Relaxed structures: W3Mg on amorphous SiO2

The learned potential PET-MAD made the oxide and the electrode by melting and quenching. DFT then relaxed the atoms toward forces of 0.1 eV/Å.

A periodic stack of oxide and electrode (Mg17O68Si34W52), relaxed in r2SCAN:
171
Lattice="10.5 0 0 0 10.5 0 0 0 25.1249" pbc="T T T"
Si 6.841 4.273 0.08
O 9.447 2.274 0.215
Si 4.013 5.319 0.155
O 5.574 5.168 0.437
O 3.225 3.959 0.555
Si 0.521 6.557 0.592
O 0.819 4.962 0.715
O 9.409 6.775 0.666
O 7.977 10.008 0.734
O 5.539 9.111 0.761
Si 4.107 9.899 0.959
O 3.55 6.557 1.057
O 7.934 4.602 1.226
O 1.221 2.393 1.373
Si 1.841 3.896 1.39
O 4.247 0.867 1.661
Si 10.146 2.071 1.659
Si 8.482 6.026 1.759
O 1.253 7.318 1.828
O 3.229 9.008 1.971
O 9.791 0.574 2.215
O 7.192 6.91 2.205
Si 2.834 7.458 2.186
Si 8.308 10.385 2.286
O 7.238 0.934 2.843
O 9.68 3.168 2.765
O 2.157 4.33 2.927
O 9.48 5.929 3.031
Si 4.314 1.43 3.185
O 8.148 9.07 3.258
Si 7.157 7.812 3.549
O 5.476 2.525 3.639
O 2.905 1.963 3.719
O 3.315 7.004 3.667
O 4.966 0.255 4.137
O 5.678 8.118 4.094
Si 2.286 3.371 4.238
Si 6.468 1.25 4.29
Si 9.775 3.172 4.395
Si 9.356 6.204 4.615
O 0.828 3.04 4.803
O 7.822 6.869 4.761
Si 4.358 7.418 4.855
O 8.869 2.074 5.005
O 9.337 4.637 5.169
O 10.363 7.239 5.26
O 3.141 4.07 5.427
O 5.022 6.245 5.787
O 3.658 8.516 5.831
Mg 5.065 4.015 6.139
Mg 4.7 10.263 6.059
Mg 8.199 0.977 6.377
Mg 6.98 6.852 6.637
Si 2.473 4.487 7.102
W 10.39 8.087 7.074
W 9.128 4.165 7.425
W 2.679 8.928 7.71
Mg 4.306 6.38 7.839
W 3.032 0.959 8.147
W 0.507 0.28 8.29
W 5.764 1.661 8.326
W 0.95 3.024 8.305
W 8.552 9.326 8.37
W 1.363 6.317 8.467
W 6.907 4.576 8.615
W 9.131 6.504 8.765
W 8.505 2.184 8.909
W 4.008 3.499 9.027
W 4.802 9.574 9.025
W 6.509 7.569 9.362
W 0.566 8.475 9.744
W 9.788 4.163 10.157
W 2.176 4.857 10.383
W 3.357 7.544 10.377
Mg 7.006 0.22 10.475
W 1.663 2.075 10.503
W 4.449 1.506 10.599
W 4.988 5.479 10.57
W 2.537 10.012 10.609
W 10.087 0.08 10.663
W 6.692 3.298 10.75
W 8.552 8.373 10.887
W 7.753 5.813 11.047
W 0.2 6.352 11.414
Mg 9.059 2.113 11.78
W 5.86 7.798 11.912
W 3.897 3.531 12.19
W 1.012 3.811 12.714
W 0.233 8.917 12.71
Mg 4.905 10.449 12.747
W 3.292 6.069 12.807
Mg 1.992 0.982 13.046
W 6.609 2.248 13.13
W 8.873 4.45 13.063
W 2.853 8.611 13.138
W 7.817 10.039 13.091
W 6.219 5.164 13.229
W 8.38 7.237 13.27
W 0.508 6.564 13.988
W 9.482 1.682 14.384
W 5.499 8.288 14.352
W 4.4 2.4 14.504
W 2.523 4.332 14.771
W 9.081 9.116 14.972
W 6.485 0.296 15.188
W 8.014 5.704 15.239
W 1.107 9.727 15.223
W 10.192 3.938 15.349
W 3.607 10.412 15.275
W 7.407 3.039 15.351
W 1.655 1.948 15.618
Mg 2.893 7.298 15.685
Mg 5.139 5.104 15.882
Mg 10.29 7.111 16.654
Mg 9.057 0.881 16.947
Mg 7.038 8.461 16.869
Mg 4.896 1.716 17.19
Mg 1.665 4.197 17.599
Mg 2.109 10.395 17.909
O 9.086 0.519 18.991
O 7.197 9.215 19.108
Si 0.19 0.869 19.522
O 6.495 6.471 19.597
O 2.993 10.163 19.596
O 1.672 4.512 19.731
Si 7.8 0.131 19.903
O 7.04 1.546 20.007
O 4.588 1.705 19.952
Si 6.903 7.935 20.138
O 10.498 2.435 20.221
O 5.819 3.961 20.214
Si 3.429 0.748 20.629
Si 5.843 2.404 20.676
Si 1.33 3.142 20.773
Si 6.51 5.303 20.791
O 0.204 10.39 20.86
O 2.371 1.957 21.027
Si 1.824 5.509 21.121
O 3.322 6.071 21.185
O 8.19 7.694 21.152
O 7.984 4.825 21.28
O 6.052 8.671 21.326
O 0.881 6.765 21.518
O 8.052 10.233 21.465
O 1.452 4.197 22.034
O 5.714 6.01 22.025
O 3.969 0.142 22.052
Si 7.519 8.844 22.148
O 5.795 2.359 22.304
Si 0.344 10.067 22.41
Si 4.231 6.512 22.467
O 1.795 9.47 22.733
Si 8.666 4.766 22.756
O 9.948 8.726 22.788
Si 0.085 7.211 22.886
O 4.015 8.057 22.885
O 9.638 3.484 22.986
O 9.426 6.129 23.055
Si 3.362 9.539 23.071
O 0.031 0.899 23.3
O 8.03 1.557 23.306
Si 6.493 1.805 23.663
Si 9.482 2.052 23.741
O 3.76 5.612 23.717
O 7.296 8.686 23.727
O 7.445 4.702 23.787
O 5.981 0.354 24.123
O 0.985 7.102 24.248
O 3.439 10.003 24.62
Si 6.723 9.647 24.92
O 6.348 2.749 24.975

A periodic stack of oxide and electrode (Mg17O68Si34W52), relaxed in r2SCAN:
171
Lattice="10.5 0 0 0 10.5 0 0 0 27.2849" pbc="T T T"
O 6.547 7.627 0.11
O 5.081 5.378 0.303
Si 3.126 8.493 0.4
Si 4.894 3.85 0.799
O 9.023 3.983 0.853
Si 10.405 4.84 0.936
O 6.378 3.254 1.024
Si 5.551 6.754 1.023
O 1.25 3.972 1.191
O 4.224 7.653 1.25
O 6.998 10.025 1.196
O 2.532 9.621 1.38
Si 7.839 3.283 1.719
O 2.191 1.689 1.917
O 8.293 1.758 1.95
O 3.852 3.819 2.057
Si 2.313 3.274 2.183
O 10.209 5.853 2.181
Si 7.845 0.264 2.345
O 6.366 6.339 2.369
Si 2.37 0.212 2.534
O 9.16 9.869 2.591
O 7.6 4.077 3.121
O 1.107 10.293 3.44
O 3.651 0.294 3.533
Si 7.082 5.542 3.589
O 6.963 0.367 3.69
O 1.911 3.622 3.709
Si 10.011 6.394 3.683
O 0.012 7.916 3.702
Si 10.249 9.485 3.71
O 8.43 6.305 4.101
O 4.582 7.621 4.303
O 5.923 5.379 4.746
O 0.514 5.625 4.7
O 10.255 1.974 4.882
Si 1.762 4.642 4.952
Si 3.722 0.547 5.129
Si 4.585 6.204 5.145
O 3.2 5.388 5.169
O 9.681 9.892 5.179
Si 6.596 0.36 5.254
O 5.195 1.183 5.46
O 2.456 1.403 5.626
Si 4.859 8.521 5.664
O 6.278 9.304 5.672
Si 9.472 0.854 5.822
Si 1.042 2.115 5.935
O 3.674 9.596 5.88
O 7.869 1.008 6.08
O 1.377 3.671 6.211
O 4.756 7.111 6.58
O 0.144 1.149 7.022
Mg 4.146 7.1 8.6
Mg 0.836 10.202 8.575
Mg 4.029 0.333 8.895
Mg 8.402 5.046 9.18
Mg 7.451 0.958 9.28
Mg 0.305 7.314 9.253
Mg 0.075 2.691 9.459
Mg 5.947 3.838 10.035
Mg 3.155 3.221 10.12
Mg 5.826 9.001 10.127
Mg 2.337 5.846 10.598
W 2.533 8.776 10.658
W 2.065 0.821 10.793
Mg 8.49 7.861 11.005
W 9.917 0.176 11.151
W 5.228 6.461 11.231
W 5.246 1.406 11.258
W 8.429 2.68 11.271
W 10.042 5.238 11.385
W 7.515 5.192 11.996
W 7.412 10.452 11.998
W 0.649 7.747 12.111
W 0.532 2.638 12.201
W 4.352 9.732 12.417
W 4.458 4.425 12.575
W 3.345 7.168 12.848
W 3.309 2.017 12.862
W 6.529 7.918 13.036
W 1.268 10.312 13.006
W 6.551 2.666 13.122
W 1.31 5.066 13.166
W 9.205 1.321 13.8
W 9.133 6.603 13.809
W 9.083 9.154 13.778
W 9.084 3.924 13.942
W 6.239 0.08 14.26
W 6.262 5.376 14.257
W 1.391 2.502 14.731
W 1.386 7.765 14.707
W 3.289 10.473 14.759
W 3.281 5.233 14.917
W 4.431 7.976 15.166
W 4.47 2.691 15.272
W 0.521 10.473 15.479
W 0.426 5.303 15.602
W 7.119 7.967 15.713
W 7.114 2.558 15.835
W 8.26 0.056 16.078
W 8.206 5.296 16.171
W 9.798 8.019 16.392
W 9.948 2.671 16.523
W 5.291 0.045 16.669
W 5.311 5.377 16.69
W 2.364 9.12 17.003
W 2.528 1.223 17.135
W 2.277 3.896 17.145
W 2.527 6.582 17.063
W 5.004 7.827 17.724
W 4.764 2.568 17.812
W 10.298 10.388 17.968
W 7.545 6.874 18.1
W 7.112 1.305 18.203
Mg 10.27 5.245 18.271
W 7.696 9.41 18.325
Mg 7.217 4.029 18.525
W 0.828 2.333 18.688
Mg 4.06 5.253 19.156
Mg 4.199 10.425 19.204
O 8.998 6.158 19.548
Si 0.146 9.414 20.266
Mg 6.035 8.132 20.352
O 0.31 7.788 20.737
O 0.685 2.54 20.904
Si 9.758 6.582 20.89
O 1.491 10.347 21.048
O 0.155 5.235 21.242
O 9.482 9.691 21.477
Si 1.3 1.23 21.815
Si 10.451 3.752 21.8
O 8.904 3.352 21.888
O 8.634 6.746 22.096
O 6.323 3.084 22.441
O 2.571 1.992 22.521
O 6.137 7.627 22.554
O 8.007 0.927 22.683
Si 7.833 2.5 22.742
O 3.331 7.301 22.668
Si 9.366 0.047 22.797
O 0.152 1.032 22.956
O 3.145 4.654 23.07
O 0.709 3.706 23.241
Si 7.467 6.795 23.181
Si 2.266 3.317 23.432
Si 4.723 7.788 23.411
O 6.802 5.412 23.632
Si 3.136 6.096 23.808
Si 6.432 3.88 23.886
O 4.694 9.288 23.962
O 9.272 9.738 24.178
O 7.803 3.074 24.306
O 7.99 7.503 24.533
O 4.532 6.613 24.564
O 5.183 3.617 24.845
O 1.929 6.126 24.874
O 2.631 2.952 24.96
O 4.404 1.046 25.194
Si 9.117 8.496 25.152
O 0.043 7.793 25.355
Si 4.765 10.004 25.409
Si 4.111 2.59 25.489
O 6.254 9.879 25.998
Si 1.033 6.756 26.071
O 3.747 9.252 26.407
O 8.619 8.988 26.616
O 0.15 5.634 26.837
O 4.142 2.873 27.06
Si 7.104 9.125 27.141
O 1.967 7.494 27.171

A periodic stack of oxide and electrode (Mg17O68Si34W52), relaxed in r2SCAN:
171
Lattice="10.5 0 0 0 10.5 0 0 0 27.8392" pbc="T T T"
O 4.777 1.94 0.341
O 7.709 8.704 0.75
Si 9.142 7.949 0.945
O 2.566 0.826 1.249
Si 6.255 9.263 1.185
O 9.376 6.525 1.739
O 6.16 0.288 1.835
Si 5.386 1.717 1.819
O 9.95 8.97 1.855
O 5.8 8.116 2.205
O 0.357 0.717 2.43
O 6.038 3.144 2.372
O 1.483 6.325 2.448
O 3.741 4.744 2.61
Si 1.927 1.063 2.737
O 4.107 1.976 2.888
Si 10.421 6.028 2.908
Si 9.912 10.07 2.994
Si 4.638 3.526 3.209
O 10.306 4.437 3.211
Si 2.851 5.968 3.263
O 1.593 2.523 3.422
O 8.462 0.164 3.481
O 3.827 7.228 3.522
Si 5.358 7.733 3.682
O 2.521 10.483 3.821
Si 0.274 3.188 4.142
O 10.05 6.756 4.315
O 0.055 9.399 4.302
O 9.405 2.359 4.449
O 6.289 6.612 4.43
O 5.534 9.077 4.581
O 2.342 5.54 4.715
Si 8.421 1.12 4.82
O 4.785 3.77 4.78
O 6.873 1.557 5.202
Si 2.837 10.428 5.422
O 3.982 1.109 5.56
O 0.875 3.574 5.609
Si 9.877 6.804 5.928
Si 10.438 9.77 5.865
O 9.155 0.277 6.029
Si 1.737 4.874 6.04
Si 6.673 6.481 6.031
Si 5.511 1.324 6.118
O 3.571 9.132 6.136
O 8.297 6.414 6.227
Si 5.212 9.06 6.192
O 1.382 10.483 6.202
Si 4.703 4.111 6.365
O 5.879 5.188 6.618
O 0.58 5.902 6.604
O 10.127 8.313 6.55
O 3.154 4.447 6.818
O 5.978 7.766 6.774
O 5.818 10.414 6.877
O 5.231 2.673 7.061
Mg 4.411 2.212 9.121
Mg 2.149 8.271 9.22
Mg 7.416 3.195 9.373
W 9.693 7.579 9.528
Mg 1.335 1.623 9.658
Mg 7.746 10.171 9.768
W 2.397 5.035 10.288
W 9.292 5.14 10.446
W 6.804 6.1 10.485
W 3.495 0.058 10.697
W 4.139 6.895 10.795
W 0.054 9.681 10.853
W 5.098 4.224 10.953
W 9.52 2.038 11.122
W 0.781 6.796 11.366
W 6.042 1.653 11.471
W 5.564 8.915 11.619
W 8.333 7.807 11.656
W 3.073 2.524 11.818
W 0.657 3.855 12.058
W 7.663 3.525 12.233
W 2.298 8.853 12.179
W 8.292 0.322 12.461
W 3.125 5.323 12.667
W 1.031 0.911 12.944
W 6.221 6.11 12.997
W 4.276 0.165 13.09
W 9.279 5.513 13.085
W 10.16 8.658 13.281
W 5.018 3.342 13.52
W 4.101 7.789 13.774
W 6.863 9.082 13.811
W 9.593 2.735 14.025
W 1.32 6.576 14.206
W 6.73 1.446 14.502
W 1.647 3.698 14.592
W 8.537 7.301 14.816
W 1.959 9.561 14.771
W 7.255 4.428 14.949
W 9.384 10.487 14.93
W 3.553 1.769 15.068
W 3.94 5.132 15.222
W 5.756 7.129 15.604
W 4.927 9.918 15.582
W 9.756 5.016 15.86
Mg 0.92 1.38 16.001
W 3.174 7.831 16.334
W 0.194 7.972 16.283
W 8.452 2.049 16.363
W 5.455 3.412 16.489
W 7.638 9.417 16.564
W 1.619 5.705 16.818
W 2.744 3.233 17.14
W 7.693 6.492 17.145
W 5.972 1.024 17.317
Mg 3.056 0.091 17.573
W 10.478 3.368 17.605
W 10.282 9.976 17.852
Mg 4.503 5.678 17.992
Mg 5.417 8.519 18.069
Mg 7.582 3.927 18.335
Mg 9.912 5.968 18.709
W 8.454 8.467 18.689
Mg 1.755 7.908 18.805
Mg 8.558 1.238 19.19
Mg 4.571 2.713 19.219
Mg 1.269 1.619 19.314
Mg 1.885 4.603 19.453
Mg 6.005 0.133 20.025
Si 0.174 9.69 20.287
O 1.568 8.681 20.877
O 7.699 0.635 20.951
O 0.798 0.641 21.102
O 6.826 8.739 21.33
O 9.532 9.266 21.519
O 2.813 6.514 21.634
O 4.202 8.686 21.809
Si 8.05 9.848 21.827
O 5.404 6.327 21.881
Si 2.637 8.12 21.944
Si 5.642 7.939 22.135
O 1.386 2.758 22.357
Si 3.99 5.786 22.508
Si 0.84 1.246 22.583
O 3.549 4.228 22.579
Si 2.15 3.802 23.321
O 7.731 10.029 23.416
O 9.961 1.127 23.492
O 2.247 8.211 23.531
O 1.683 0.407 23.741
O 1.188 5.085 23.651
O 6.039 8.078 23.696
O 3.963 6.33 24.041
Si 6.921 9.161 24.508
Si 0.341 0.425 24.724
O 2.437 3.073 24.732
Si 3.011 7.434 24.755
O 10.017 6.719 25.01
Si 0.763 5.674 25.124
O 10.378 9.486 25.3
O 7.996 8.391 25.439
O 5.883 10.048 25.395
O 1.973 6.607 25.683
Si 9.561 8.12 25.732
O 3.824 8.427 25.706
O 0.517 1.569 25.878
Si 1.432 2.924 26.006
O 0.583 4.333 26.066
Si 4.62 9.664 26.352
O 3.528 0.349 26.598
O 2.385 2.696 27.283
O 9.767 7.839 27.308
Si 3.281 1.443 27.777
O 5.242 9.244 27.779
